Relaxed structures: P63/mmc TaS2(0001) on R-3 MgPSe3(0001)

4 cells of TaS2(0001) on 1 of MgPSe3(0001), with [2-1-10] along [1-210]; the film is strained by −3.8% and −3.8% in the plane and +2.9% along its normal. The learned potential PET-MAD placed the film on the substrate, for up to three pairs of terminations. DFT then relaxed up to 6 Å on each side of the interface, with the rest of the substrate held and the rest of the film rigid, and the same atoms of each slab alone.

The strained slab of P63/mmc TaS2(0001) alone (16 S and 8 Ta atoms), relaxed in r2SCAN+rVV10:
24
Lattice="6.3918 0 0 -3.1959 5.5354 0 0 0 22.4" pbc="T T F"
S 1.709 1.01 6.524
S 4.904 1.01 6.523
S 0.11 3.778 6.523
S 3.306 3.777 6.523
Ta 0.105 0.091 8.12
Ta 3.302 0.091 8.12
Ta -1.493 2.858 8.12
Ta 1.703 2.859 8.12
S 1.706 1.011 9.709
S 4.903 1.011 9.71
S 0.108 3.779 9.71
S 3.305 3.779 9.71
S 0.1 1.953 12.702
S 3.296 1.953 12.702
S -1.497 4.72 12.702
S 1.698 4.72 12.702
Ta 0.098 0.105 14.29
Ta 3.294 0.105 14.29
Ta -1.5 2.872 14.29
Ta 1.696 2.872 14.29
S 0.097 1.95 15.889
S 3.293 1.95 15.889
S -1.501 4.717 15.889
S 1.695 4.717 15.889
